Relaxed crystal structures

GeSe2 (P21/c), relaxed in HSE06+D3:
{"group": "P2_1/c", "cell": {"a": 6.939, "b": 16.729, "c": 11.455, "beta": 91.04}, "sites": [["Ge", "4e", 0.1796, 0.1472, 0.2805], ["Ge", "4e", 0.1542, 0.5009, 0.3021], ["Ge", "4e", 0.3481, 0.1534, 0.7252], ["Ge", "4e", 0.3156, 0.6908, 0.2252], ["Se", "4e", 0.0753, 0.6559, 0.0879], ["Se", "4e", 0.1613, 0.2448, 0.1344], ["Se", "4e", 0.1838, 0.0195, 0.1933], ["Se", "4e", 0.2314, 0.1153, 0.9092], ["Se", "4e", 0.2792, 0.0351, 0.6184], ["Se", "4e", 0.3154, 0.6751, 0.7861], ["Se", "4e", 0.3178, 0.6098, 0.3925], ["Se", "4e", 0.4367, 0.1704, 0.4096]]}

Ge7Se12Cl4 (P-4), relaxed in HSE06+D3:
{"group": "P-4", "cell": {"a": 5.564, "c": 19.525}, "sites": [["Ge", "1a", 0, 0, 0], ["Ge", "2g", 0, 0.5, 0.1265], ["Ge", "2f", 0.5, 0.5, 0.253], ["Ge", "2g", 0.5, 0, 0.3756], ["Se", "4h", 0.2597, 0.25, 0.0632], ["Se", "4h", 0.7485, 0.2402, 0.1892], ["Se", "4h", 0.2365, 0.2514, 0.3156], ["Cl", "4h", 0.7324, 0.2074, 0.4394]]}

Ge7Se12F4 (P-4), relaxed in HSE06+D3:
{"group": "P-4", "cell": {"a": 5.504, "c": 17.947}, "sites": [["Ge", "1a", 0, 0, 0], ["Ge", "2g", 0, 0.5, 0.1393], ["Ge", "2f", 0.5, 0.5, 0.2783], ["Ge", "2g", 0.5, 0, 0.4109], ["Se", "4h", 0.2626, 0.2502, 0.0696], ["Se", "4h", 0.7477, 0.2366, 0.2081], ["Se", "4h", 0.2324, 0.2575, 0.3487], ["F", "4h", 0.6906, 0.1659, 0.4671]]}

Ge4Se7F2 (C2), relaxed in HSE06+D3:
{"group": "C2", "cell": {"a": 11.527, "b": 5.405, "c": 10.282, "beta": 88.66}, "sites": [["Ge", "4c", 0.0386, -0.0061, 0.1765], ["Ge", "4c", 0.2287, 0.5, 0.2807], ["Se", "2a", 0, 0.2568, 0], ["Se", "4c", 0.0748, 0.2505, 0.3556], ["Se", "4c", 0.195, 0.7499, 0.0995], ["F", "4c", 0.2443, 0.7043, 0.4097], ["Se", "4c", 0.389, 0.2367, 0.2601]]}

Ge3Se5F2 (P21), relaxed in HSE06+D3:
{"group": "P2_1", "cell": {"a": 5.491, "b": 5.453, "c": 32.039, "beta": 93.76}, "sites": [["Ge", "2a", 0.0151, 0.5001, 0.0393], ["Ge", "2a", 0.5453, 0.5001, 0.1177], ["Ge", "2a", 0.5767, 0, 0.1966], ["Ge", "2a", 0.1045, 0.0046, 0.2749], ["Ge", "2a", 0.1292, 0.5024, 0.3521], ["Ge", "2a", 0.1983, 0.5108, 0.4567], ["Se", "2a", 0.2642, 0.25, 0], ["Se", "2a", 0.7803, 0.2347, 0.0786], ["Se", "2a", 0.2801, 0.7654, 0.0786], ["Se", "2a", 0.8247, 0.7503, 0.157], ["Se", "2a", 0.2972, 0.25, 0.1572], ["Se", "2a", 0.3363, 0.7369, 0.2354], ["Se", "2a", 0.8398, 0.2689, 0.2354], ["Se", "2a", 0.3845, 0.2372, 0.3174], ["Se", "2a", 0.8514, 0.7482, 0.3122], ["Se", "2a", 0.3833, 0.704, 0.403], ["F", "2a", 0.9176, 0.327, 0.3769], ["F", "2a", 0.3426, 0.5827, 0.5037], ["F", "2a", 0.9027, 0.6008, 0.4604], ["F", "2a", 0.1908, 0.1996, 0.453]]}

Ge7Se12F4 (I-4), relaxed in HSE06+D3:
{"group": "I-4", "cell": {"a": 5.452, "c": 37.222}, "sites": [["Ge", "2a", 0, 0, 0], ["Ge", "4f", 0, 0.5, 0.0678], ["Ge", "4e", 0.5, 0.5, 0.135], ["Ge", "4e", 0.5, 0.5, 0.215], ["Se", "8g", 0.2657, 0.252, 0.0336], ["Se", "8g", 0.7489, 0.2313, 0.1012], ["Se", "8g", 0.2685, 0.262, 0.1758], ["F", "8g", 0.6748, 0.3281, 0.2441]]}

Ge3Se5F2 (C2221), relaxed in HSE06+D3:
{"group": "C222_1", "cell": {"a": 5.512, "b": 31.012, "c": 5.466}, "sites": [["Ge", "4b", 0, 0.0406, 0.25], ["Ge", "4b", 0.5, 0.1211, 0.25], ["Ge", "4b", 0.5, 0.1984, 0.75], ["Se", "4a", 0.2622, 0, 0], ["Se", "8c", 0.7477, 0.0805, 0.985], ["Se", "8c", 0.2327, 0.1622, 0.0078], ["F", "8c", 0.6926, 0.231, 0.9141]]}

Ge3Se5F2 (P21), relaxed in optB86b-vdW:
{"group": "P2_1", "cell": {"a": 5.562, "b": 5.545, "c": 32.283, "beta": 94.02}, "sites": [["Ge", "2a", 0.0159, 0.4944, 0.0397], ["Ge", "2a", 0.5485, 0.4946, 0.119], ["Ge", "2a", 0.5831, -0.0054, 0.1986], ["Ge", "2a", 0.111, 0.0008, 0.2777], ["Ge", "2a", 0.1333, 0.4974, 0.3549], ["Ge", "2a", 0.2014, 0.4881, 0.4594], ["Se", "2a", 0.2664, 0.2445, 0], ["Se", "2a", 0.7824, 0.2275, 0.0794], ["Se", "2a", 0.2821, 0.7613, 0.0794], ["Se", "2a", 0.8316, 0.7447, 0.1586], ["Se", "2a", 0.2998, 0.2445, 0.159], ["Se", "2a", 0.3404, 0.7315, 0.2376], ["Se", "2a", 0.8444, 0.2668, 0.2381], ["Se", "2a", 0.3926, 0.2273, 0.3218], ["Se", "2a", 0.8542, 0.7386, 0.3136], ["Se", "2a", 0.3834, 0.6989, 0.4071], ["F", "2a", 0.9162, 0.3231, 0.3788], ["F", "2a", 0.3464, 0.5447, 0.5075], ["F", "2a", 0.9048, 0.5719, 0.464], ["F", "2a", 0.1945, 0.1796, 0.4525]]}

Ge3Se5F2 (P21), relaxed in HSE06+D3:
{"group": "P2_1", "cell": {"a": 5.245, "b": 5.608, "c": 16.138, "beta": 82.43}, "sites": [["Ge", "2a", 0.9673, 0.4889, 0.0778], ["Ge", "2a", 0.4132, 0.5, 0.2388], ["Ge", "2a", 0.3081, 0.5985, 0.4214], ["Se", "2a", 0.2743, 0.2416, -0.0004], ["Se", "2a", 0.6906, 0.2278, 0.1615], ["Se", "2a", 0.1867, 0.7525, 0.1568], ["Se", "2a", 0.1468, 0.2949, 0.3451], ["Se", "2a", 0.6112, 0.7734, 0.3218], ["F", "2a", 0.4371, 0.5084, 0.5092], ["F", "2a", 0.0688, 0.7878, 0.466]]}

Ge3Se5F2 (I-4), relaxed in HSE06+D3:
{"group": "I-4", "cell": {"a": 5.522, "c": 61.651}, "sites": [["Ge", "2a", 0, 0, 0], ["Ge", "4f", 0, 0.5, 0.0403], ["Ge", "4e", 0.5, 0.5, 0.0806], ["Ge", "4f", 0.5, 0, 0.1211], ["Ge", "4e", 0, 0, 0.1614], ["Ge", "4f", 0, 0.5, 0.2004], ["Ge", "2d", 0, 0.5, 0.75], ["Se", "8g", 0.262, 0.25, 0.0202], ["Se", "8g", 0.7501, 0.2381, 0.0605], ["Se", "8g", 0.2384, 0.2499, 0.1008], ["Se", "8g", 0.7517, 0.262, 0.1411], ["Se", "8g", 0.2652, 0.2442, 0.1818], ["F", "8g", 0.1924, 0.662, 0.2168], ["F", "8g", 0.687, 0.8316, 0.2345]]}
